Relaxed crystal structures

CsTl2Br2Cl (I4/mmm), relaxed in r2SCAN:
{"group": "I4/mmm", "cell": {"a": 4.795, "c": 20.435}, "sites": [["Cs", "2a", 0, 0, 0], ["Tl", "4e", 0, 0, 0.3348], ["Br", "4e", 0, 0, 0.1762], ["Cl", "2b", 0, 0, 0.5]]}

Tl2BrCl (Fm-3m), relaxed in r2SCAN:
{"group": "Fm-3m", "cell": {"a": 7.842}, "sites": [["Tl", "8c", 0.25, 0.25, 0.25], ["Br", "4a", 0, 0, 0], ["Cl", "4b", 0.5, 0.5, 0.5]]}

TlCl (Cmcm), relaxed in r2SCAN:
{"group": "Cmcm", "cell": {"a": 4.24, "b": 12.152, "c": 4.772}, "sites": [["Tl", "4c", 0, 0.3861, 0.25], ["Cl", "4c", 0, 0.1411, 0.25]]}

TlCl (P63/mmc), relaxed in r2SCAN:
{"group": "P6_3/mmc", "cell": {"a": 4.379, "c": 7.933}, "sites": [["Cl", "2a", 0, 0, 0], ["Tl", "2c", "1/3", "2/3", 0.25]]}

CsTl4Cl5 (R-3m), relaxed in r2SCAN:
{"group": "R-3m", "cell": {"a": 4.473, "c": 60.164}, "sites": [["Cs", "3a", 0, 0, 0], ["Tl", "6c", 0, 0, 0.7364], ["Tl", "6c", 0, 0, 0.1344], ["Cl", "6c", 0, 0, 0.3705], ["Cl", "6c", 0, 0, 0.4354], ["Cl", "3b", 0, 0, 0.5]]}

TlCl (P63/mmc), relaxed in r2SCAN:
{"group": "P6_3/mmc", "cell": {"a": 4.444, "c": 15.516}, "sites": [["Tl", "2a", 0, 0, 0], ["Tl", "2d", "1/3", "2/3", 0.75], ["Cl", "4f", "1/3", "2/3", 0.1242]]}

TlCl (P-6m2), relaxed in r2SCAN:
{"group": "P-6m2", "cell": {"a": 4.43, "c": 11.704}, "sites": [["Tl", "1a", 0, 0, 0], ["Tl", "2i", "2/3", "1/3", 0.3328], ["Cl", "2h", "1/3", "2/3", 0.1673], ["Cl", "1b", 0, 0, 0.5]]}

CsTl4Br3Cl2 (R-3m), relaxed in r2SCAN:
{"group": "R-3m", "cell": {"a": 4.636, "c": 60.362}, "sites": [["Cs", "3a", 0, 0, 0], ["Tl", "6c", 0, 0, 0.4004], ["Tl", "6c", 0, 0, 0.1338], ["Cl", "6c", 0, 0, 0.7025], ["Br", "6c", 0, 0, 0.7675], ["Br", "3b", 0, 0, 0.5]]}

CsTl4BrCl4 (P-3m1), relaxed in r2SCAN:
{"group": "P-3m1", "cell": {"a": 4.541, "c": 19.993}, "sites": [["Cs", "1a", 0, 0, 0], ["Tl", "2c", 0, 0, 0.2091], ["Tl", "2d", "2/3", "1/3", 0.3979], ["Cl", "2d", "1/3", "2/3", 0.1116], ["Cl", "2d", "1/3", "2/3", 0.3045], ["Br", "1b", 0, 0, 0.5]]}
